Relaxed structures from a DFT study of these cases:
- a Ge dangling bond (backed by three Ge) with added H near the interface of nitrided GeO2 on Ge(001)
- a Ge dangling bond (backed by three Ge) near the interface of nitrided GeO2 on Ge(001)

They can include metastable forms and reference structures, such as a clean host or a free molecule. Learned potentials proposed many of the starting structures, and made any amorphous part.

A periodic cell (Ge125H5N8O56, charge +1), relaxed in r2SCAN:
194
Lattice="11.3532 0 0 0 11.3532 0 0.4159 -0.037 28.0251" pbc="T T T"
O 5.501 0.068 0.152
O 5.649 5.476 0.167
O 0.118 6.214 0.194
Ge 4.504 10.064 0.747
Ge 1.181 0.954 0.841
Ge 6.933 6.569 0.771
Ge 10.643 10.607 0.927
Ge 9.545 3.589 1.025
Ge 4.449 4.413 0.964
Ge 1.497 7.08 0.994
Ge 7.698 1.947 1.173
Ge 5.873 8.473 2.041
Ge 0.149 2.748 2.188
Ge 8.614 5.545 2.221
Ge 0.165 8.7 2.216
Ge 2.942 11.278 2.224
Ge 8.791 0.088 2.29
Ge 5.794 2.863 2.339
Ge 2.934 5.681 2.362
Ge 10.064 7.115 3.516
Ge 7.307 9.894 3.513
Ge 4.37 1.366 3.633
Ge 1.522 4.184 3.643
Ge 4.425 7.166 3.628
Ge 10.143 1.442 3.794
Ge 7.203 4.278 3.78
Ge 1.601 9.922 3.761
Ge 0.12 5.675 4.998
Ge 8.68 8.514 5.003
Ge 5.856 11.29 4.987
Ge 2.943 2.781 5.062
Ge 8.666 2.853 5.138
Ge 5.804 5.745 5.105
Ge 3.028 8.507 5.123
Ge 0.187 0.001 5.16
Ge 4.347 4.263 6.439
Ge 7.256 1.365 6.464
Ge 10.088 4.287 6.505
Ge 1.571 7.046 6.465
Ge 7.242 7.176 6.476
Ge 4.45 9.94 6.503
Ge 10.091 9.907 6.494
Ge 1.575 1.415 6.571
Ge 5.753 2.78 7.805
Ge 2.975 5.652 7.928
Ge 8.704 5.779 7.851
Ge 0.172 8.479 7.887
Ge 3.02 11.335 7.927
Ge 8.668 11.326 7.924
Ge 0.151 2.865 7.952
Ge 5.835 8.531 7.955
Ge 7.014 4.481 9.04
Ge 4.411 1.405 9.34
Ge 1.63 9.856 9.322
Ge 10.153 1.345 9.361
Ge 1.585 4.241 9.377
Ge 4.399 7.086 9.365
Ge 10.112 7.112 9.352
Ge 7.275 9.927 9.363
H 8.072 3.472 9.79
Ge 5.837 -0.009 10.738
Ge 0.229 11.249 10.742
Ge 3.003 2.797 10.77
Ge 0.185 5.698 10.755
Ge 5.817 5.672 10.803
Ge 3.007 8.486 10.828
Ge 8.697 8.512 10.768
Ge 8.859 2.662 11.005
Ge 1.625 1.318 12.167
Ge 7.143 1.427 12.217
Ge 4.423 4.191 12.198
Ge 10.118 4.369 12.23
Ge 7.303 7.084 12.188
Ge 4.481 9.925 12.213
Ge 10.137 9.885 12.192
Ge 1.572 7.058 12.26
Ge 11.495 2.773 13.449
Ge 8.681 0.035 13.472
Ge 3.035 5.592 13.614
Ge 5.904 8.481 13.624
Ge 5.759 2.812 13.741
Ge 8.688 5.765 13.721
Ge 11.48 8.449 13.706
Ge 3.088 11.324 13.662
Ge 10.048 1.45 14.887
Ge 1.537 4.089 14.883
Ge 7.349 10.011 14.937
Ge 7.285 4.238 15.03
Ge 4.462 7.043 15.009
Ge 1.646 9.882 15.008
Ge 4.381 1.357 15.277
Ge 9.999 7.206 15.324
Ge 11.568 0.083 16.175
Ge 0.342 5.682 16.263
Ge 8.728 2.854 16.373
Ge 6.019 5.794 16.423
Ge 2.764 8.131 16.367
Ge 2.527 2.54 16.536
Ge 9.052 9.266 16.537
Ge 5.976 11.262 16.53
O 1.708 6.742 16.556
O 7.209 7.05 16.905
N 1.217 1.329 17.209
H 9.668 3.697 17.227
N 10.457 10.314 17.201
O 4.939 10.149 17.457
Ge 7.239 1.584 17.81
O 11.537 4.754 17.794
O 5.703 2.475 18.041
N 2.967 3.625 18.014
O 5.396 5.262 17.992
O 3.176 8.21 18.076
N 8.065 9.398 18.127
Ge 7.314 7.781 18.518
Ge 4.702 3.781 18.617
Ge 4.54 9.024 18.748
Ge 11.106 9.619 18.799
O 1.382 10.251 18.808
Ge 1.543 0.65 18.863
Ge 1.559 4.451 18.867
O 11.217 7.876 18.855
O 5.735 7.852 19.216
O 3.207 0.963 19.275
N 8.204 1.131 19.351
O 8.397 6.832 19.46
Ge 8.43 10.62 19.514
O 1.889 5.996 19.602
O 8.541 4.02 19.824
O 10.033 10.173 20.08
O 0.41 0.948 20.152
Ge 0.485 6.879 20.169
O 0.994 3.572 20.253
O 4.132 9.725 20.279
O 4.824 3.8 20.363
Ge 3.911 0.041 20.595
Ge 8.862 5.59 20.564
O 7.189 10.111 20.615
Ge 8.456 2.454 20.664
O 5.405 0.893 20.837
O 10.575 5.842 20.824
Ge 11.633 2.325 21.209
Ge 5.397 2.54 21.445
O 1.13 7.888 21.426
O 9.932 2.404 21.626
O 7.107 2.691 21.804
O 2.876 0.128 21.982
O 7.976 5.692 22.077
Ge 7.28 9.995 22.354
O 8.204 8.506 22.541
O 1.221 2.266 22.698
O 4.213 2.591 22.756
O 5.693 7.346 22.941
Ge 2.798 1.553 22.999
Ge 7.423 7.041 23.041
H 5.901 10.042 22.962
O 8.328 11.285 22.965
Ge 1.494 7.455 23.073
O 1.624 5.678 23.254
O 3.043 8.14 23.521
O 11.517 8.273 23.886
Ge 4.469 7.353 24.183
O 2.991 0.885 24.596
O 4.176 5.665 24.572
Ge 8.587 0.039 24.697
Ge 2.508 5.154 24.711
O 7.702 6.859 24.736
O 9.399 1.546 25.079
O 2.601 3.478 25.214
Ge 11.062 9.369 25.165
O 9.387 9.894 25.178
O 0.461 10.963 25.16
H 7.134 4.08 25.259
O 6.95 -0.017 25.396
N 8.092 4.194 25.564
O 10.332 5.873 25.656
O 4.909 8.216 25.652
Ge 2.033 0.023 25.783
O 1.786 6.272 25.837
Ge 8.588 5.892 25.864
O 5.038 1.961 26.158
O 2.598 9.773 26.154
Ge 8.893 2.747 26.278
Ge 3.417 2.571 26.534
Ge 11.597 6.648 26.549
O 11.328 8.389 26.605
Ge 6.349 0.941 26.742
Ge 3.879 8.858 26.93
N 2.239 1.251 27.123
O 10.215 3.391 27.261
N 7.763 1.851 27.388
O 8.333 6.8 27.352
H 10.465 10.318 27.579
O 3.672 3.734 27.827
O 3.128 7.544 27.832

A periodic cell (Ge125H5N8O56, charge +1), relaxed in r2SCAN:
194
Lattice="11.3532 0 0 0 11.3532 0 0.4159 -0.037 28.0251" pbc="T T T"
O 5.521 0.063 0.164
O 5.673 5.439 0.159
O 0.142 6.2 0.198
Ge 4.525 10.052 0.748
Ge 1.205 0.939 0.838
Ge 6.953 6.539 0.763
Ge 10.668 10.591 0.93
Ge 9.57 3.574 1.037
Ge 4.468 4.394 0.967
Ge 1.517 7.066 1.002
Ge 7.723 1.928 1.181
Ge 5.886 8.436 2.023
Ge 0.192 2.741 2.182
Ge 8.632 5.531 2.229
Ge 0.184 8.684 2.225
Ge 2.962 11.263 2.227
Ge 8.814 0.064 2.294
Ge 5.817 2.846 2.342
Ge 2.959 5.667 2.37
Ge 10.089 7.093 3.526
Ge 7.346 9.823 3.489
Ge 4.392 1.355 3.633
Ge 4.448 7.151 3.639
Ge 1.56 4.166 3.664
Ge 10.187 1.427 3.778
Ge 7.209 4.27 3.786
Ge 1.623 9.909 3.766
Ge 5.849 11.199 4.925
Ge 0.144 5.661 5.01
Ge 8.701 8.469 5.031
Ge 2.982 2.762 5.096
Ge 8.737 2.884 5.109
Ge 5.833 5.745 5.13
Ge 3.045 8.495 5.133
Ge 0.213 11.341 5.168
Ge 7.5 1.124 6.237
Ge 4.34 4.307 6.469
Ge 10.118 4.296 6.542
Ge 1.58 7.047 6.48
Ge 7.271 7.138 6.529
Ge 4.468 9.918 6.526
Ge 10.137 9.867 6.498
Ge 1.59 1.408 6.585
H 6.429 1.974 7.173
Ge 8.695 5.723 7.925
Ge 0.194 8.466 7.912
Ge 3.027 11.331 7.936
Ge 0.167 2.856 7.965
Ge 2.962 5.677 7.963
Ge 5.851 8.515 7.975
Ge 8.745 11.27 7.956
Ge 5.601 3.054 8.14
Ge 1.615 9.882 9.346
Ge 4.361 1.382 9.418
Ge 10.093 1.43 9.382
Ge 1.573 4.252 9.403
Ge 7.289 4.324 9.362
Ge 4.41 7.088 9.393
Ge 10.116 7.108 9.365
Ge 7.266 9.932 9.38
Ge 0.184 11.301 10.742
Ge 5.855 0.01 10.781
Ge 2.974 2.819 10.825
Ge 8.642 2.881 10.782
Ge 0.167 5.701 10.79
Ge 5.843 5.675 10.815
Ge 3.003 8.501 10.845
Ge 8.694 8.515 10.782
Ge 1.591 1.329 12.196
Ge 7.189 1.489 12.188
Ge 4.43 4.218 12.218
Ge 10.062 4.334 12.191
Ge 7.291 7.101 12.215
Ge 4.479 9.935 12.227
Ge 10.129 9.903 12.196
Ge 1.568 7.066 12.272
Ge 11.457 2.796 13.447
Ge 8.673 0.066 13.456
Ge 3.026 5.605 13.631
Ge 5.9 8.502 13.646
Ge 3.078 -0.017 13.669
Ge 5.766 2.813 13.734
Ge 8.693 5.765 13.714
Ge 11.473 8.464 13.708
Ge 10.036 1.461 14.891
Ge 1.511 4.1 14.879
Ge 7.35 10.046 14.933
Ge 7.279 4.249 15.027
Ge 4.459 7.056 15.022
Ge 1.639 9.892 15.014
Ge 4.377 1.375 15.275
Ge 9.989 7.215 15.323
Ge 11.561 0.096 16.175
Ge 0.332 5.695 16.269
Ge 8.718 2.865 16.375
Ge 6.018 5.8 16.428
Ge 2.756 8.14 16.374
Ge 2.517 2.555 16.529
Ge 9.047 9.283 16.533
Ge 5.968 11.278 16.529
O 1.701 6.752 16.564
O 7.218 7.046 16.912
N 1.212 1.341 17.209
H 9.659 3.704 17.23
N 10.454 10.325 17.203
O 4.937 10.153 17.451
Ge 7.232 1.595 17.812
O 11.528 4.767 17.804
N 2.961 3.634 18.012
O 5.394 5.268 17.997
O 5.696 2.479 18.059
O 3.167 8.223 18.084
N 8.063 9.408 18.127
Ge 7.315 7.789 18.518
Ge 4.694 3.789 18.619
Ge 4.539 9.032 18.745
Ge 11.104 9.631 18.799
O 1.38 10.263 18.813
Ge 1.542 0.662 18.861
Ge 1.556 4.46 18.868
O 11.218 7.888 18.86
O 5.733 7.859 19.212
O 3.206 0.973 19.275
N 8.201 1.139 19.352
O 8.394 6.853 19.479
Ge 8.429 10.629 19.513
O 1.894 6.005 19.601
O 8.542 4.029 19.82
O 0.408 0.963 20.149
O 10.032 10.184 20.081
Ge 0.491 6.889 20.168
O 1.004 3.586 20.265
O 4.139 9.733 20.279
O 4.811 3.809 20.367
Ge 3.91 0.048 20.592
Ge 8.87 5.597 20.562
O 7.194 10.117 20.622
Ge 8.455 2.463 20.661
O 5.403 0.899 20.841
O 10.581 5.851 20.823
Ge 11.633 2.336 21.21
Ge 5.394 2.549 21.442
O 1.141 7.888 21.432
O 9.931 2.417 21.626
O 7.105 2.702 21.801
O 2.874 0.131 21.98
O 7.993 5.689 22.082
Ge 7.291 9.995 22.358
O 8.219 8.509 22.547
O 1.219 2.267 22.702
O 4.212 2.595 22.758
O 5.713 7.343 22.947
Ge 2.798 1.555 22.995
Ge 7.443 7.04 23.043
H 5.914 10.041 22.972
O 8.341 11.282 22.977
Ge 1.509 7.444 23.073
O 1.638 5.668 23.26
O 3.058 8.129 23.525
O 11.533 8.252 23.897
Ge 4.485 7.344 24.184
O 2.999 0.883 24.593
O 4.196 5.654 24.569
Ge 8.605 0.023 24.707
Ge 2.528 5.146 24.713
O 7.73 6.851 24.737
O 9.424 1.524 25.097
O 2.616 3.471 25.222
H 7.176 4.061 25.214
Ge 11.078 9.353 25.17
O 9.403 9.877 25.188
O 0.477 10.947 25.161
O 6.972 -0.033 25.413
N 8.123 4.178 25.555
O 10.362 5.857 25.656
O 4.926 8.201 25.657
Ge 2.05 0.011 25.777
O 1.815 6.263 25.848
Ge 8.617 5.874 25.856
O 5.056 1.946 26.159
O 2.615 9.761 26.152
Ge 8.913 2.734 26.284
Ge 3.434 2.557 26.533
Ge 11.622 6.636 26.552
O 11.348 8.376 26.613
Ge 6.368 0.932 26.751
Ge 3.896 8.849 26.931
N 2.259 1.235 27.121
O 10.229 3.385 27.272
N 7.778 1.849 27.399
O 8.36 6.771 27.352
H 10.486 10.304 27.583
O 3.687 3.708 27.839
O 3.153 7.54 27.849

A periodic cell (Ge125H5N8O56, net moment 1 μB), relaxed in r2SCAN:
194
Lattice="11.3532 0 0 0 11.3532 0 0.4159 -0.037 28.0251" pbc="T T T"
O 5.488 0.052 0.146
O 5.659 5.422 0.154
O 0.125 6.191 0.193
Ge 1.179 0.936 0.84
Ge 6.929 6.53 0.769
Ge 4.501 10.045 0.758
Ge 10.644 10.589 0.934
Ge 9.533 3.568 1.03
Ge 4.449 4.385 0.97
Ge 1.497 7.064 1.005
Ge 7.692 1.92 1.179
Ge 5.872 8.431 2.021
Ge 0.14 2.731 2.178
Ge 8.611 5.526 2.233
Ge 0.158 8.679 2.227
Ge 2.938 11.263 2.23
Ge 8.787 0.055 2.295
Ge 5.79 2.837 2.351
Ge 2.935 5.66 2.367
Ge 10.062 7.097 3.536
Ge 7.31 9.829 3.495
Ge 4.367 1.343 3.646
Ge 1.5 4.165 3.635
Ge 4.432 7.145 3.633
Ge 10.139 1.428 3.792
Ge 7.202 4.257 3.79
Ge 1.599 9.904 3.769
Ge 2.923 2.766 5.049
Ge 0.117 5.658 5.008
Ge 8.671 8.474 5.029
Ge 5.853 11.228 4.95
Ge 5.814 5.726 5.122
Ge 3.031 8.486 5.127
Ge 8.666 2.841 5.151
Ge 0.182 11.341 5.163
Ge 7.263 1.278 6.405
Ge 4.323 4.247 6.416
Ge 10.089 4.28 6.527
Ge 1.581 7.028 6.481
Ge 7.253 7.127 6.528
Ge 4.449 9.92 6.51
Ge 10.093 9.89 6.503
Ge 1.576 1.397 6.574
Ge 5.514 2.476 7.548
Ge 8.732 5.758 7.916
Ge 0.184 8.475 7.892
Ge 2.989 11.291 7.934
Ge 8.677 11.319 7.934
Ge 0.156 2.853 7.953
Ge 2.988 5.635 7.95
Ge 5.844 8.523 7.965
H 6.508 3.511 8.569
Ge 1.592 9.864 9.345
Ge 4.368 1.343 9.351
Ge 10.082 1.427 9.371
Ge 1.577 4.242 9.389
Ge 4.417 7.081 9.377
Ge 10.139 7.125 9.36
Ge 7.277 9.929 9.375
Ge 7.434 4.47 9.508
Ge 0.181 11.305 10.732
Ge 5.858 0.007 10.757
Ge 3.017 2.813 10.77
Ge 8.7 2.894 10.823
Ge 0.183 5.7 10.782
Ge 5.853 5.722 10.847
Ge 3.007 8.493 10.83
Ge 8.704 8.518 10.779
Ge 1.622 1.338 12.163
Ge 7.193 1.495 12.17
Ge 4.443 4.218 12.198
Ge 10.104 4.341 12.223
Ge 7.301 7.129 12.238
Ge 4.488 9.936 12.215
Ge 10.133 9.913 12.195
Ge 1.581 7.066 12.267
Ge 8.677 0.079 13.45
Ge 11.508 2.798 13.451
Ge 3.045 5.604 13.62
Ge 3.086 -0.015 13.65
Ge 5.776 2.818 13.72
Ge 8.706 5.774 13.717
Ge 5.913 8.528 13.659
Ge 11.482 8.469 13.699
Ge 10.056 1.471 14.878
Ge 1.545 4.107 14.89
Ge 7.364 10.067 14.942
Ge 7.288 4.253 15.021
Ge 4.473 7.061 15.017
Ge 1.649 9.897 15.005
Ge 4.387 1.378 15.259
Ge 10.003 7.223 15.319
Ge 11.572 0.102 16.168
Ge 0.347 5.7 16.264
Ge 8.734 2.873 16.365
Ge 6.027 5.803 16.425
Ge 2.767 8.144 16.363
Ge 2.539 2.559 16.53
Ge 9.063 9.29 16.528
Ge 5.982 11.299 16.524
O 1.703 6.766 16.586
O 7.236 7.04 16.916
N 1.228 1.345 17.205
H 9.666 3.718 17.226
N 10.466 10.336 17.206
O 4.953 10.189 17.469
Ge 7.247 1.607 17.807
O 11.54 4.774 17.803
N 2.974 3.636 18.022
O 5.407 5.274 18.001
O 5.712 2.486 18.087
O 3.181 8.242 18.074
N 8.079 9.411 18.125
Ge 7.327 7.795 18.515
Ge 4.705 3.798 18.626
Ge 4.551 9.046 18.739
Ge 11.112 9.638 18.8
O 1.389 10.268 18.828
Ge 1.549 0.667 18.857
Ge 1.566 4.467 18.866
O 11.219 7.894 18.863
O 5.742 7.87 19.203
O 3.211 0.982 19.281
N 8.211 1.145 19.352
O 8.393 6.865 19.497
Ge 8.438 10.634 19.508
O 1.899 6.012 19.604
O 8.543 4.036 19.824
O 0.408 0.977 20.139
O 10.039 10.19 20.084
Ge 0.493 6.893 20.167
O 1.006 3.6 20.266
O 4.146 9.735 20.279
O 4.815 3.818 20.377
Ge 3.913 0.049 20.593
Ge 8.87 5.602 20.568
O 7.197 10.12 20.611
Ge 8.458 2.466 20.66
O 5.406 0.899 20.849
O 10.583 5.855 20.825
Ge 11.636 2.345 21.204
Ge 5.396 2.551 21.445
O 1.138 7.892 21.433
O 9.935 2.425 21.625
O 7.108 2.703 21.801
O 2.872 0.132 21.976
O 7.993 5.689 22.088
Ge 7.281 9.995 22.348
O 8.203 8.506 22.542
O 1.22 2.271 22.697
O 4.212 2.593 22.76
Ge 2.796 1.554 22.996
Ge 7.432 7.038 23.048
O 5.7 7.335 22.951
H 5.901 10.037 22.953
O 8.328 11.28 22.97
Ge 1.5 7.443 23.075
O 1.631 5.665 23.247
O 3.05 8.125 23.523
O 11.521 8.256 23.89
Ge 4.473 7.339 24.192
O 2.985 0.872 24.587
O 4.18 5.649 24.569
Ge 8.587 0.02 24.703
Ge 2.511 5.138 24.707
O 7.719 6.854 24.74
O 9.399 1.525 25.089
O 2.6 3.462 25.21
H 7.134 4.066 25.246
Ge 11.064 9.351 25.17
O 9.387 9.873 25.175
O 0.46 10.945 25.16
O 6.951 11.314 25.4
N 8.095 4.175 25.544
O 10.34 5.855 25.651
O 4.911 8.196 25.662
Ge 2.035 0.008 25.779
O 1.786 6.258 25.828
Ge 8.596 5.869 25.863
O 5.035 1.941 26.142
O 2.607 9.756 26.131
Ge 8.883 2.731 26.281
Ge 3.417 2.552 26.532
Ge 11.602 6.628 26.553
O 11.33 8.369 26.607
Ge 6.343 0.924 26.742
Ge 3.876 8.847 26.938
N 2.241 1.232 27.118
O 10.2 3.383 27.261
N 7.75 1.84 27.39
O 8.339 6.764 27.354
H 10.469 10.297 27.584
O 3.674 3.713 27.823
O 3.108 7.532 27.822

A periodic cell (Ge125H5N8O56, net moment 1 μB), relaxed in r2SCAN:
194
Lattice="11.3532 0 0 0 11.3532 0 0.4159 -0.037 28.0251" pbc="T T T"
O 5.507 0.054 0.158
O 5.673 5.455 0.156
O 0.131 6.203 0.2
Ge 6.943 6.559 0.778
Ge 4.506 10.057 0.77
Ge 1.179 0.953 0.851
Ge 10.643 10.606 0.936
Ge 9.549 3.585 1.045
Ge 4.466 4.408 0.966
Ge 1.504 7.079 1.01
Ge 7.701 1.94 1.192
Ge 5.876 8.455 2.051
Ge 0.155 2.744 2.207
Ge 8.617 5.544 2.239
Ge 0.162 8.698 2.227
Ge 2.94 11.28 2.236
Ge 8.794 0.078 2.308
Ge 5.796 2.858 2.356
Ge 2.957 5.678 2.364
Ge 10.074 7.111 3.53
Ge 7.316 9.866 3.517
Ge 4.375 1.357 3.647
Ge 1.552 4.176 3.642
Ge 4.436 7.155 3.653
Ge 10.141 1.441 3.812
Ge 7.208 4.271 3.797
Ge 1.601 9.919 3.772
Ge 0.147 5.668 4.984
Ge 8.682 8.496 5.031
Ge 5.865 11.265 4.977
Ge 2.958 2.778 5.086
Ge 5.812 5.734 5.138
Ge 3.029 8.504 5.139
Ge 0.188 -0.002 5.178
Ge 8.664 2.854 5.169
Ge 7.217 1.35 6.458
Ge 4.35 4.261 6.479
Ge 10.105 4.326 6.493
Ge 1.567 7.048 6.473
Ge 7.242 7.166 6.517
Ge 4.45 9.94 6.509
Ge 10.084 9.913 6.513
Ge 1.57 1.419 6.588
Ge 5.739 2.768 7.834
Ge 8.665 0 7.936
Ge 2.972 5.663 7.945
Ge 8.711 5.779 7.883
Ge 0.168 8.481 7.9
Ge 3.015 11.332 7.938
Ge 0.126 2.867 7.96
Ge 5.826 8.533 7.971
H 8.547 2.957 8.111
Ge 7.564 3.927 8.972
Ge 1.631 9.851 9.329
Ge 4.401 1.399 9.351
Ge 10.092 1.406 9.4
Ge 1.578 4.235 9.379
Ge 4.452 7.034 9.379
Ge 10.111 7.116 9.363
Ge 7.279 9.933 9.367
Ge 5.948 5.546 10.679
Ge 0.209 11.27 10.729
Ge 5.849 0.006 10.753
Ge 3.007 2.807 10.785
Ge 0.166 5.683 10.768
Ge 3.029 8.464 10.824
Ge 8.683 8.505 10.786
Ge 8.672 2.844 10.862
Ge 1.613 1.326 12.158
Ge 7.17 1.467 12.203
Ge 4.466 4.23 12.155
Ge 10.067 4.344 12.209
Ge 7.252 7.048 12.152
Ge 1.57 7.053 12.242
Ge 4.482 9.926 12.2
Ge 10.132 9.895 12.181
Ge 11.478 2.786 13.437
Ge 8.675 0.047 13.464
Ge 3.039 5.593 13.594
Ge 5.896 8.478 13.617
Ge 3.079 11.33 13.65
Ge 5.745 2.815 13.722
Ge 8.677 5.781 13.698
Ge 11.475 8.453 13.694
Ge 10.043 1.459 14.878
Ge 1.54 4.091 14.863
Ge 7.347 10.013 14.923
Ge 7.278 4.244 15.006
Ge 4.457 7.037 14.998
Ge 1.642 9.884 14.993
Ge 4.38 1.362 15.258
Ge 9.992 7.203 15.3
Ge 11.563 0.086 16.167
Ge 0.339 5.682 16.25
Ge 8.723 2.869 16.361
Ge 6.018 5.79 16.417
Ge 2.756 8.131 16.359
Ge 2.525 2.543 16.523
Ge 9.051 9.27 16.53
Ge 5.977 11.271 16.514
O 1.657 6.787 16.596
O 7.205 7.048 16.908
N 1.22 1.327 17.203
H 9.655 3.711 17.224
N 10.457 10.318 17.2
O 4.947 10.184 17.483
Ge 7.242 1.591 17.796
O 11.537 4.752 17.786
N 2.965 3.625 18.011
O 5.399 5.258 17.992
O 5.701 2.464 18.072
O 3.187 8.217 18.065
N 8.069 9.398 18.129
Ge 7.314 7.783 18.515
Ge 4.699 3.78 18.614
Ge 4.544 9.032 18.743
Ge 11.102 9.624 18.798
O 1.381 10.251 18.818
Ge 1.542 0.651 18.856
Ge 1.557 4.454 18.859
O 11.206 7.882 18.87
O 5.738 7.862 19.22
O 3.202 0.969 19.283
N 8.204 1.134 19.344
O 8.39 6.838 19.471
Ge 8.429 10.624 19.51
O 1.886 5.998 19.6
O 8.539 4.025 19.823
O 0.406 0.958 20.142
O 10.032 10.183 20.081
Ge 0.485 6.881 20.171
O 0.992 3.584 20.255
O 4.125 9.721 20.279
O 4.81 3.801 20.364
Ge 3.904 0.037 20.596
Ge 8.861 5.592 20.566
O 7.195 10.118 20.623
Ge 8.453 2.454 20.654
O 5.398 0.886 20.846
O 10.573 5.846 20.83
Ge 11.631 2.331 21.201
Ge 5.391 2.539 21.438
O 1.134 7.883 21.433
O 9.929 2.409 21.62
O 7.102 2.691 21.795
O 2.869 0.123 21.984
O 7.978 5.691 22.082
Ge 7.289 9.997 22.36
O 8.21 8.505 22.547
O 1.217 2.265 22.692
O 4.208 2.589 22.753
Ge 2.792 1.55 22.997
Ge 7.43 7.04 23.049
O 5.7 7.346 22.954
H 5.911 10.041 22.97
O 8.337 11.284 22.978
Ge 1.499 7.448 23.078
O 1.633 5.671 23.254
O 3.05 8.134 23.524
O 11.524 8.27 23.892
Ge 4.474 7.352 24.196
O 2.985 0.883 24.593
O 4.183 5.662 24.576
Ge 8.594 0.033 24.711
Ge 2.515 5.148 24.714
O 7.714 6.853 24.742
O 9.406 1.539 25.097
O 2.607 3.472 25.215
Ge 11.07 9.363 25.175
O 9.393 9.885 25.183
O 0.465 10.957 25.167
H 7.137 4.077 25.279
O 6.959 -0.023 25.409
N 8.102 4.188 25.565
O 10.342 5.869 25.66
O 4.912 8.213 25.663
Ge 2.037 0.023 25.789
O 1.789 6.269 25.833
Ge 8.598 5.885 25.874
O 2.612 9.774 26.145
O 5.038 1.943 26.158
Ge 8.896 2.742 26.296
Ge 3.422 2.566 26.541
Ge 11.606 6.64 26.561
O 11.337 8.382 26.613
Ge 6.353 0.934 26.756
Ge 3.883 8.861 26.945
N 2.24 1.251 27.127
O 10.216 3.39 27.275
N 7.761 1.852 27.402
O 8.344 6.797 27.357
H 10.467 10.323 27.585
O 3.687 3.738 27.82
O 3.114 7.544 27.824
